Relaxed structures: Si0.875Ge0.125/Si0.71875Ge0.15625Sn0.125 on Si(001)

Each layer is strained to the substrate's lattice, and an alloy is one quasirandom cell.

A superlattice of the two layers (Ge13Si76Sn7), relaxed in r2SCAN:
96
Lattice="7.682 0 0 0 7.682 0 0 0 33.6096" pbc="T T T"
Si 7.64 0.038 0.734
Si 3.849 3.805 0.716
Si 7.676 3.791 0.68
Si 3.884 0.023 0.76
Si 1.912 3.81 2.044
Si 1.914 0.021 2.053
Si 5.77 0.024 2.134
Si 5.772 3.811 2.069
Si 1.896 1.922 3.42
Si 5.766 5.745 3.43
Si 1.917 5.752 3.39
Si 5.788 1.933 3.468
Si 0.018 1.926 4.811
Ge 3.825 1.927 4.809
Si 3.831 5.749 4.776
Si 0.012 5.75 4.774
Si 0.032 7.67 6.13
Si 0.011 3.849 6.157
Si 3.831 3.868 6.181
Si 3.81 7.65 6.155
Ge 5.768 0.011 7.505
Si 5.768 3.828 7.506
Si 1.915 3.852 7.53
Si 1.913 7.669 7.53
Si 1.897 1.925 8.867
Si 5.785 1.945 8.892
Ge 5.763 5.732 8.925
Si 1.917 5.756 8.897
Si 0.009 1.933 10.261
Ge 3.832 1.93 10.264
Si 0.033 5.752 10.277
Si 3.806 5.754 10.281
Si 0.009 3.85 11.641
Si 0.017 7.678 11.6
Si 3.821 7.658 11.634
Si 3.829 3.869 11.664
Si 5.771 7.669 12.928
Si 1.913 3.857 13.019
Si 5.765 3.863 12.999
Si 1.907 7.671 13
Si 1.892 1.919 14.33
Si 5.785 1.889 14.273
Si 5.764 5.806 14.347
Si 1.912 5.769 14.402
Ge 3.86 1.873 15.66
Si 7.657 1.898 15.669
Si 3.864 5.814 15.736
Si 7.652 5.79 15.743
Si 7.56 3.813 16.998
Si 0.01 0.036 17.102
Si 3.826 0.016 17.145
Ge 3.963 3.838 17.051
Si 1.903 0.096 18.487
Ge 5.775 0.098 18.513
Si 5.809 3.729 18.512
Sn 1.878 3.778 18.499
Si 1.881 1.816 20.03
Si 5.804 1.936 20.006
Sn 5.79 5.729 20.055
Sn 1.9 5.887 20.15
Si 0.02 1.898 21.438
Ge 3.827 1.903 21.379
Si 3.869 5.768 21.666
Si 7.659 5.769 21.738
Si 0.01 0.069 22.936
Si 0.028 3.763 22.922
Ge 3.812 3.788 22.938
Ge 3.837 0.047 22.955
Si 5.797 0.151 24.252
Si 5.79 3.7 24.26
Si 1.889 0.021 24.362
Si 1.889 3.818 24.37
Si 1.908 1.918 25.734
Si 5.773 1.904 25.722
Si 1.9 5.762 25.744
Sn 5.775 5.787 25.703
Si 3.846 1.883 27.049
Si 7.675 1.906 27.089
Si 0.099 5.782 27.238
Si 3.736 5.806 27.196
Ge 3.919 3.792 28.45
Si 0.045 0.057 28.541
Si 3.792 0.063 28.528
Si 7.604 3.795 28.457
Si 1.921 0.148 29.943
Ge 5.759 0.098 29.884
Si 5.788 3.729 29.894
Sn 1.896 3.723 29.989
Si 5.792 1.931 31.388
Sn 5.763 5.732 31.43
Sn 1.931 5.898 31.548
Si 1.898 1.799 31.561
Ge 3.886 1.893 32.865
Si 7.645 1.887 32.867
Si 3.882 5.773 33.097
Si 7.651 5.778 33.083
